Relaxed point defects in Ba3W2O9 (R-3c)

Each is one defect in a periodic cell, named by the atoms that it adds and removes. Nearby atoms may have rearranged, and its site needn't be the most stable one. Unless it was free, the lattice is the bulk crystal's, which may come from another functional.

One O vacancy (Ba12O35W8, charge +2), loosely relaxed in r2SCAN:
55
Lattice="-5.0792 -8.7974 0 -10.1583 0 0 0 -5.8649 -9.3306" pbc="T T T"
W -5.085 -8.794 -9.021
O -8.674 -11.715 -8.265
Ba -8.474 -8.887 -8.277
Ba -3.411 -5.84 -8.344
O -10.86 -13.028 -8.222
Ba -13.47 -11.671 -8.216
O -10.899 -10.465 -8.21
O -5.913 -10.212 -8.241
O -3.448 -8.829 -8.249
O -5.886 -7.373 -8.233
O -8.465 -5.846 -8.17
O -6.019 -13.311 -7.956
O -11.051 -7.25 -7.99
W -10.056 -5.872 -7.396
W -10.097 -11.764 -6.763
O -11.735 -11.817 -5.97
O -9.321 -10.313 -5.987
O -4.136 -4.359 -5.999
Ba -6.758 -11.588 -5.828
Ba -11.835 -8.942 -5.839
O -9.7 -7.056 -5.836
Ba -6.593 -5.867 -5.832
O -9.701 -4.677 -5.83
O -4.24 -10.219 -5.676
O -6.651 -8.714 -5.697
O -4.132 -7.375 -5.674
W -5.015 -8.765 -4.905
W -10.056 -5.863 -4.27
O -11.093 -7.224 -3.709
O -11.053 -4.487 -3.677
O -5.818 -10.067 -3.456
Ba -8.391 -8.866 -3.453
O -8.463 -5.886 -3.498
O -10.989 -10.323 -3.425
O -13.751 -8.811 -3.403
O -5.78 -7.503 -3.449
O -5.879 -4.363 -3.437
O -3.442 -2.907 -3.415
Ba -8.472 -2.848 -3.391
Ba -3.409 -5.899 -3.32
W -5.082 -2.943 -2.645
W -5.096 -8.801 -1.975
Ba -11.82 -8.834 -1.187
O -6.75 -8.808 -1.223
O -9.392 -7.282 -1.188
Ba -6.742 -5.837 -1.151
O -9.372 -4.448 -1.169
O -4.349 -4.214 -1.171
O -6.566 -2.937 -1.17
Ba -1.74 -2.934 -1.165
O -4.349 -1.654 -1.164
O -9.371 -1.418 -1.169
O -4.317 -7.383 -1.149
O -11.828 -5.855 -1.113
W -10.174 -5.866 -0.362

One O vacancy (Ba12O35W8), loosely relaxed in r2SCAN:
55
Lattice="-5.0792 -8.7974 0 -10.1583 0 0 0 -5.8649 -9.3306" pbc="T T T"
W -5.097 -8.84 -9.021
O -8.687 -11.717 -8.31
O -5.928 -10.259 -8.254
Ba -3.394 -5.855 -8.288
O -10.874 -13.024 -8.23
O -10.898 -10.462 -8.235
O -3.463 -8.87 -8.249
Ba -8.5 -8.794 -8.182
O -5.894 -7.417 -8.231
Ba -13.511 -11.782 -8.114
O -8.481 -5.839 -8.014
O -6.096 -13.322 -7.787
O -11.132 -7.259 -7.843
W -10.134 -5.887 -7.17
W -10.086 -11.778 -6.787
O -11.699 -11.766 -5.962
O -9.284 -10.337 -6.013
O -4.123 -4.359 -6.012
Ba -6.738 -11.594 -5.824
Ba -11.817 -8.935 -5.844
O -9.259 -7.228 -5.843
Ba -6.772 -5.868 -5.834
O -9.265 -4.504 -5.825
O -4.2 -10.194 -5.65
O -6.616 -8.766 -5.704
O -4.124 -7.373 -5.66
W -5.003 -8.752 -4.88
W -10.13 -5.852 -4.498
O -11.17 -7.215 -3.879
O -11.135 -4.481 -3.828
O -8.478 -5.889 -3.655
Ba -8.433 -8.746 -3.554
Ba -8.498 -2.938 -3.483
O -11.007 -10.275 -3.408
O -5.815 -10.07 -3.43
O -13.766 -8.803 -3.356
O -5.799 -7.509 -3.438
Ba -3.392 -5.885 -3.376
O -5.888 -4.316 -3.437
O -3.458 -2.862 -3.419
W -5.092 -2.894 -2.644
W -5.117 -8.812 -1.942
O -6.783 -8.803 -1.212
O -9.424 -7.285 -1.199
Ba -6.796 -5.815 -1.233
O -9.408 -4.438 -1.214
O -4.364 -4.207 -1.189
O -6.583 -2.938 -1.168
Ba -1.778 -2.932 -1.163
Ba -11.877 -8.851 -1.102
O -4.348 -7.378 -1.136
O -11.86 -5.861 -1.123
O -4.365 -1.659 -1.146
O -9.406 -1.426 -1.126
W -10.194 -5.851 -0.394

One O vacancy (Ba12O35W8, charge +1, atomic moments summing to 0.7 μB), loosely relaxed in r2SCAN:
55
Lattice="-5.0792 -8.7974 0 -10.1583 0 0 0 -5.8649 -9.3306" pbc="T T T"
W -5.094 -8.814 -9.022
O -8.682 -11.72 -8.285
O -3.457 -8.846 -8.251
Ba -3.401 -5.844 -8.297
O -10.876 -13.024 -8.227
Ba -13.497 -11.726 -8.166
O -10.902 -10.467 -8.22
O -5.922 -10.234 -8.249
Ba -8.492 -8.847 -8.233
O -5.894 -7.393 -8.232
O -8.493 -5.851 -8.11
O -11.085 -7.26 -7.879
O -6.045 -13.312 -7.839
W -10.087 -5.881 -7.259
W -10.096 -11.773 -6.771
O -11.722 -11.786 -5.963
O -9.303 -10.329 -5.997
O -4.137 -4.361 -6.003
Ba -6.746 -11.598 -5.828
Ba -11.824 -8.933 -5.837
O -9.355 -7.148 -5.836
Ba -6.718 -5.866 -5.834
O -9.354 -4.588 -5.831
O -4.222 -10.203 -5.666
O -6.639 -8.743 -5.703
O -4.135 -7.372 -5.67
W -5.013 -8.756 -4.896
W -10.085 -5.857 -4.407
O -11.119 -7.225 -3.824
O -11.086 -4.478 -3.791
O -8.49 -5.883 -3.557
Ba -8.416 -8.809 -3.5
O -10.998 -10.302 -3.415
O -5.821 -10.065 -3.445
O -13.76 -8.804 -3.383
O -5.796 -7.507 -3.442
Ba -3.398 -5.892 -3.369
O -5.888 -4.343 -3.437
Ba -8.49 -2.89 -3.436
O -3.451 -2.89 -3.415
W -5.09 -2.924 -2.644
W -5.107 -8.804 -1.958
Ba -11.849 -8.844 -1.153
O -6.765 -8.805 -1.21
O -9.41 -7.288 -1.19
Ba -6.771 -5.823 -1.185
O -9.392 -4.441 -1.184
O -4.357 -4.211 -1.18
O -6.576 -2.938 -1.169
Ba -1.759 -2.934 -1.165
O -4.357 -1.658 -1.154
O -9.39 -1.425 -1.156
O -4.331 -7.377 -1.147
O -11.843 -5.857 -1.126
W -10.185 -5.861 -0.379
